Relaxed surfaces of Tb3Cu3AlSi2 (Cmc21)

Miller indices refer to the conventional cell with roughly a = 12.7 Å, b = 7.3 Å, c = 7.5 Å. A slab's termination, or an adsorbate's site, needn't be the most stable one. Unless it was free, the lattice is the bulk crystal's, which may come from another functional.

A (011) slab (8 Al, 24 Cu, 16 Si and 24 Tb atoms), relaxed in r2SCAN with the first 36 atoms held:
72
Lattice="10.3926 0 0 0 12.6525 0 0 0 24.3906" pbc="T T F"
Cu 5.303 6.326 10.287
Cu 5.508 2.13 10.415
Cu 5.508 10.523 10.415
Si 0.389 4.244 10.525
Si 0.389 8.409 10.525
Al 0.528 0 10.566
Tb 7.786 0 10.846
Tb 2.571 2.199 10.899
Tb 7.724 4.127 10.943
Tb 7.724 8.525 10.943
Tb 2.571 10.454 10.899
Tb 2.476 6.326 10.962
Cu 9.715 6.326 11.092
Cu 9.848 2.13 11.293
Cu 9.848 10.523 11.293
Si 4.763 4.244 11.368
Si 4.763 8.409 11.368
Al 4.808 0 11.506
Cu 2.77 0 12.885
Cu 2.975 4.196 13.013
Cu 2.975 8.456 13.013
Si 8.249 2.082 13.122
Si 8.249 10.57 13.122
Al 8.388 6.326 13.164
Tb 5.253 6.326 13.443
Tb 5.192 2.199 13.54
Tb 0.039 4.127 13.496
Tb 0.039 8.525 13.496
Tb 5.192 10.454 13.54
Tb 10.336 0 13.56
Cu 7.182 0 13.689
Cu 7.315 4.196 13.891
Cu 7.315 8.456 13.891
Si 2.231 2.082 13.966
Si 2.231 10.57 13.966
Al 2.276 6.326 14.103
Si 2.986 2.089 8.03
Al 3.096 6.326 8.026
Si 2.986 10.563 8.03
Cu 8.143 0 8.128
Cu 8.138 4.157 8.156
Cu 8.138 8.495 8.156
Tb 5.055 0 8.281
Tb 5.073 4.048 8.288
Tb 5.073 8.604 8.288
Tb 10.329 2.114 8.411
Tb 10.352 6.326 8.363
Tb 10.329 10.538 8.411
Cu 2.094 0 8.661
Si 7.297 2.071 8.71
Cu 2.049 4.183 8.709
Cu 2.049 8.47 8.709
Si 7.297 10.582 8.71
Al 7.312 6.326 8.769
Cu 0.447 6.326 15.694
Cu 0.541 2.129 15.751
Si 5.736 4.296 15.776
Si 5.736 8.357 15.776
Cu 0.541 10.523 15.751
Tb 2.8 0 15.925
Al 5.945 0 15.888
Cu 4.59 6.326 16.004
Tb 7.992 2.334 16.083
Tb 2.695 4.094 16.053
Tb 2.695 8.558 16.053
Tb 7.992 10.318 16.083
Tb 7.887 6.326 16.197
Cu 4.983 2.164 16.305
Cu 4.983 10.489 16.305
Si 10.086 4.256 16.41
Si 10.086 8.397 16.41
Al 10.051 0 16.591

A (011) slab (8 Al, 24 Cu, 16 Si and 24 Tb atoms), relaxed in r2SCAN with the first 24 atoms held:
72
Lattice="10.3926 0 0 0 12.6525 0 0 0 25.6412" pbc="T T F"
Cu 9.715 6.326 10.964
Cu 9.848 2.13 11.165
Si 4.763 4.244 11.24
Si 4.763 8.409 11.24
Cu 9.848 10.523 11.165
Al 4.808 0 11.378
Cu 2.77 0 12.757
Cu 2.975 4.196 12.885
Cu 2.975 8.456 12.885
Si 8.249 2.082 12.994
Al 8.388 6.326 13.036
Si 8.249 10.57 12.994
Tb 5.253 6.326 13.315
Tb 10.336 0 13.431
Tb 5.192 2.199 13.412
Tb 0.039 4.127 13.368
Tb 0.039 8.525 13.368
Tb 5.192 10.454 13.412
Cu 7.182 0 13.561
Si 2.231 2.082 13.838
Cu 7.315 4.196 13.763
Cu 7.315 8.456 13.763
Si 2.231 10.57 13.838
Al 2.276 6.326 13.975
Tb 5.286 0 8.143
Si 3.232 2.083 8.07
Tb 5.32 4.065 8.131
Tb 0.182 6.326 8.108
Al 3.32 6.326 8.053
Tb 5.32 8.587 8.131
Si 3.232 10.57 8.07
Tb 0.092 2.032 8.29
Tb 0.092 10.621 8.29
Cu 8.599 4.173 8.438
Cu 8.599 8.479 8.438
Cu 2.204 4.175 8.647
Cu 2.204 8.477 8.647
Cu 2.264 0 8.676
Si 7.455 2.105 8.707
Al 7.489 6.326 8.725
Si 7.455 10.547 8.707
Cu 5.299 6.326 10.065
Cu 5.425 2.113 10.173
Si 0.234 4.238 10.17
Si 0.234 8.414 10.17
Cu 5.425 10.54 10.173
Al 0.539 0 10.488
Tb 7.76 0 10.768
Tb 2.53 2.209 10.886
Tb 2.403 6.326 10.91
Tb 2.53 10.444 10.886
Tb 7.614 4.132 10.972
Tb 7.614 8.52 10.972
Cu 0.603 2.123 15.64
Cu 0.548 6.326 15.646
Cu 0.603 10.529 15.64
Si 5.793 4.298 15.668
Si 5.793 8.354 15.668
Tb 2.816 0 15.789
Al 5.931 0 15.778
Tb 8.081 2.362 15.943
Tb 2.776 4.079 15.932
Cu 4.673 6.326 15.905
Tb 2.776 8.574 15.932
Tb 8.081 10.29 15.943
Tb 7.967 6.326 16.056
Cu 5.072 2.18 16.227
Cu 5.072 10.473 16.227
Si 10.198 4.257 16.301
Si 10.198 8.396 16.301
Al 10.116 0 16.565
Cu 7.785 0 17.394

A (312) slab (8 Al, 24 Cu, 16 Si and 24 Tb atoms), relaxed in r2SCAN with the first 36 atoms held:
72
Lattice="10.4186 0 0 0.0521 12.5879 0 0 0 24.405" pbc="T T F"
Cu 8.043 2.064 10.294
Si 3.113 4.197 10.546
Cu 8.225 6.314 10.465
Cu 8.216 10.489 10.491
Si 3.115 12.563 10.578
Al 3.182 8.438 10.676
Tb 0.1 4.214 10.909
Tb 5.264 6.224 10.929
Tb 5.314 10.562 10.931
Tb 10.39 0.07 10.988
Tb 5.17 2.08 11.042
Tb 10.427 8.32 11.02
Cu 1.988 10.526 11.193
Cu 2.153 2.1 11.327
Si 7.443 0.025 11.425
Cu 2.145 6.274 11.353
Al 7.559 4.149 11.507
Si 7.446 8.39 11.457
Cu 5.517 8.346 12.898
Cu 5.646 0.009 13.069
Cu 5.638 4.184 13.095
Si 0.586 10.48 13.15
Si 0.537 6.258 13.182
Al 0.604 2.133 13.28
Tb 2.736 4.257 13.535
Tb 7.992 10.497 13.513
Tb 2.738 12.506 13.534
Tb 7.848 2.015 13.624
Tb 7.864 6.353 13.592
Tb 2.644 8.363 13.646
Cu 9.829 4.221 13.797
Cu 10.046 8.382 13.931
Si 4.917 6.308 14.029
Cu 10.037 12.557 13.957
Si 4.867 2.085 14.062
Al 5.033 10.432 14.111
Al 5.73 2.104 8.09
Si 5.703 6.297 8.071
Si 5.758 10.473 8.074
Cu 0.396 0.063 8.176
Cu 0.377 4.198 8.159
Cu 0.528 8.324 8.24
Tb 7.811 4.31 8.311
Tb 7.816 12.496 8.344
Tb 7.738 8.35 8.367
Tb 2.74 10.506 8.39
Tb 2.563 2.104 8.495
Tb 2.644 6.264 8.469
Cu 4.779 8.388 8.725
Si 9.963 2.124 8.786
Cu 4.775 4.233 8.784
Si 10.017 6.293 8.769
Al 10.165 10.47 8.846
Cu 4.783 12.551 8.77
Cu 3.035 2.023 15.588
Si 8.503 4.136 15.8
Cu 3.214 6.281 15.802
Cu 3.291 10.451 15.9
Si 8.446 12.5 15.876
Tb 5.502 4.199 15.979
Al 8.441 8.451 15.969
Cu 7.207 10.51 16.045
Tb 5.305 0.125 16.121
Tb 0.246 6.306 16.116
Tb 0.315 10.536 16.149
Tb 5.326 8.24 16.187
Tb 0.141 1.921 16.287
Cu 7.621 2.057 16.349
Cu 7.678 6.222 16.395
Si 2.343 8.37 16.53
Si 2.376 12.549 16.456
Al 2.348 4.117 16.562

A (201) slab (6 Al, 18 Cu, 12 Si and 18 Tb atoms), relaxed in r2SCAN with the first 20 atoms held:
54
Lattice="7.2552 0 0 3.6276 9.7667 0 0 0 29.4761" pbc="T T F"
Al 4.785 1.273 12.147
Tb 3.659 4.24 12.51
Cu 4.828 7.024 12.765
Si 9.658 6.954 12.887
Tb 0.081 0 13.229
Cu 6.055 2.851 13.601
Si 1.225 2.719 13.65
Tb 7.286 5.49 13.979
Cu 8.507 8.584 14.235
Al 6.098 8.205 14.556
Tb 3.597 1.406 14.92
Cu 2.427 4.19 15.175
Si 4.853 4.119 15.297
Tb 3.546 6.932 15.639
Cu 1.201 0.017 16.01
Si 9.658 9.652 16.06
Tb 7.224 2.655 16.389
Cu 6.003 5.749 16.645
Al 8.413 5.371 16.966
Tb 7.286 8.338 17.329
Tb 7.096 0.118 7.816
Si 5.985 2.709 8.155
Cu 8.279 2.84 8.284
Tb 7.206 5.657 8.562
Si 8.449 8.324 8.854
Cu 6.058 8.458 8.88
Tb 3.635 1.393 9.148
Cu 4.906 4.208 9.641
Al 2.491 4.12 9.692
Tb 3.628 7.054 10.065
Si 1.199 0.049 10.41
Cu 6.027 0.091 10.369
Tb 7.214 2.842 10.906
Si 6.027 5.591 11.245
Cu 8.468 5.713 11.17
Tb 7.211 8.363 11.613
Cu 2.38 1.619 11.837
Cu 4.836 1.361 17.568
Si 2.433 1.281 17.662
Tb 3.703 4.095 18.031
Cu 9.667 6.958 18.435
Si 4.858 6.8 18.498
Tb 3.737 9.583 18.705
Cu 1.239 2.962 18.89
Al 6.063 2.528 19.401
Tb 7.273 5.424 19.805
Cu 6.121 8.13 20.006
Si 8.498 8.233 20.245
Tb 3.467 1.138 20.335
Cu 4.637 3.91 20.741
Si 2.311 3.935 20.944
Cu 6.196 0.328 21.049
Tb 3.485 6.635 21.044
Al 7.868 2.147 21.192

A (001) slab (4 Al, 12 Cu, 8 Si and 12 Tb atoms), relaxed in r2SCAN with the first 18 atoms held:
36
Lattice="7.2552 0 0 3.6276 6.3262 0 0 0 28.733" pbc="T T F"
Cu 4.88 0 11.41
Cu 8.456 2.13 11.647
Cu 4.828 4.196 11.647
Si 6.03 2.082 11.779
Si 9.658 4.244 11.779
Al 2.47 0 11.907
Tb 7.174 0 13.578
Tb 3.659 2.199 13.602
Tb 7.286 4.127 13.602
Cu 2.375 0 15.131
Cu 6.055 2.13 15.367
Cu 2.427 4.196 15.367
Si 1.225 2.082 15.5
Si 4.853 4.244 15.5
Al 4.785 0 15.628
Tb 0.081 0 17.298
Tb 3.597 2.199 17.323
Tb 7.224 4.127 17.323
Al 4.833 0 8.003
Cu 6.106 2.203 8.04
Cu 2.478 4.123 8.04
Cu 2.326 0 8.073
Si 1.226 2.098 8.228
Si 4.853 4.228 8.228
Tb 0.029 0 9.861
Tb 3.623 2.164 9.869
Tb 7.25 4.162 9.869
Cu 4.873 0 18.904
Cu 8.456 2.123 19.227
Cu 4.829 4.203 19.227
Si 6.03 2.092 19.315
Si 9.658 4.234 19.315
Al 2.455 0 19.407
Tb 7.138 0 20.924
Tb 3.673 2.189 20.956
Tb 7.301 4.137 20.956

A (111) slab (6 Al, 18 Cu, 12 Si and 18 Tb atoms), relaxed in r2SCAN with the first 21 atoms held:
54
Lattice="7.2925 0 0 3.609 9.7458 0 0 0 29.5378" pbc="T T F"
Cu 6.042 5.563 12.101
Al 8.521 5.789 12.237
Tb 7.333 2.886 12.495
Cu 1.25 0.009 12.906
Al 6.064 0.181 13.106
Tb 3.727 7.043 13.379
Cu 2.445 4.195 13.718
Si 4.877 4.29 13.811
Tb 3.565 1.516 14.153
Cu 8.474 8.198 14.381
Si 6.095 8.503 14.591
Tb 7.252 5.636 15.006
Cu 6.111 2.695 15.125
Si 1.197 2.952 15.392
Tb 0.088 0.103 15.823
Cu 4.848 7.059 16.094
Si 9.708 7.166 16.172
Tb 3.596 4.391 16.515
Cu 2.433 1.499 16.906
Al 4.912 1.725 17.042
Tb 7.333 8.567 17.301
Tb 3.617 7.036 7.878
Al 2.398 4.362 8.213
Cu 4.772 4.117 8.378
Tb 3.711 1.306 8.688
Cu 6.076 8.31 9.002
Si 8.479 8.389 8.981
Tb 7.193 5.568 9.372
Cu 1.225 2.768 9.718
Si 6.135 2.79 9.761
Tb 10.892 9.737 10.162
Cu 9.697 6.782 10.329
Si 4.799 6.993 10.554
Tb 3.681 4.164 11.035
Si 2.429 1.443 11.344
Cu 4.87 1.374 11.288
Tb 7.219 8.429 11.736
Cu 8.566 5.68 17.746
Al 6.087 5.892 18.005
Tb 7.431 2.967 18.111
Cu 6.106 0.148 18.569
Si 1.287 0.246 18.724
Tb 3.58 7.259 18.791
Cu 4.89 3.915 18.91
Si 2.582 4.405 19.429
Cu 6.183 8.202 19.776
Tb 3.689 1.551 19.906
Si 8.521 8.612 20.353
Tb 7.591 5.775 20.589
Cu 1.124 2.999 20.667
Al 4.547 5.249 20.93
Si 6.049 3.168 21.011
Tb 7.079 0.491 21.232
Cu 2.888 7.121 21.339

A (112) slab (8 Al, 24 Cu, 16 Si and 24 Tb atoms), relaxed in r2SCAN with the first 26 atoms held:
72
Lattice="7.2925 0 0 -0.0744 14.6225 0 0 0 28.2183" pbc="T T F"
Tb 0.044 7.221 12.006
Tb 3.622 14.486 12.033
Cu 2.427 2.541 12.226
Cu 1.176 9.938 12.45
Si 4.806 2.696 12.563
Al 5.989 10.035 12.696
Tb -0.034 12.79 13.008
Tb 3.569 5.357 13.079
Cu 4.791 7.982 13.332
Cu 6.042 0.826 13.515
Si 2.412 8.202 13.63
Al 1.229 0.994 13.718
Tb 7.205 3.686 14.095
Tb 3.491 10.951 14.123
Cu 1.164 6.344 14.575
Cu 2.371 13.624 14.593
Si 6.025 6.419 14.684
Si 4.802 13.684 14.711
Tb 3.727 1.803 15.209
Tb 0.013 9.068 15.236
Cu 6.036 11.746 15.429
Cu 4.86 4.52 15.653
Si 1.123 11.901 15.766
Al 2.38 4.617 15.898
Tb 3.649 7.372 16.21
Tb 7.178 14.562 16.282
Tb 7.271 0.23 7.966
Cu 2.627 9.576 8.388
Si 6.098 2.777 8.534
Si 4.871 10.173 8.634
Tb 7.144 5.478 8.807
Tb 3.602 12.655 8.844
Cu 1.091 2.865 9.016
Cu 4.907 0.82 9.33
Al 2.486 0.867 9.368
Si 1.092 8.115 9.387
Cu 6.012 8.234 9.365
Tb 3.716 3.6 9.805
Tb 0.05 10.831 9.807
Cu 1.138 13.52 10.205
Cu 2.328 6.265 10.268
Si 6.016 13.556 10.317
Al 4.804 6.41 10.523
Tb 3.482 9.039 10.945
Tb 7.187 1.611 11.11
Cu 4.806 11.628 11.135
Cu 6.073 4.323 11.223
Si 1.201 4.373 11.219
Si 2.385 11.85 11.476
Cu 1.192 2.606 16.592
Si 6.103 2.786 16.792
Cu 2.374 10.098 16.811
Al 4.863 10.287 17.077
Tb 3.496 13.013 17.197
Tb 7.113 5.645 17.331
Si 2.461 1.105 17.941
Si 1.144 8.283 17.882
Cu 4.883 1.053 17.982
Cu 6.043 8.352 18.082
Tb 3.841 3.784 18.461
Tb 0.143 11.114 18.454
Cu 2.407 6.389 18.611
Si 4.729 6.578 18.937
Cu 1.221 13.835 18.944
Al 6.102 13.867 19.196
Tb 0.063 2.062 19.305
Cu 4.737 11.83 19.303
Tb 3.371 9.201 19.46
Cu 6.217 5.008 19.877
Si 2.476 11.968 19.882
Al 1.355 4.706 19.991
Tb 3.501 14.609 20.348
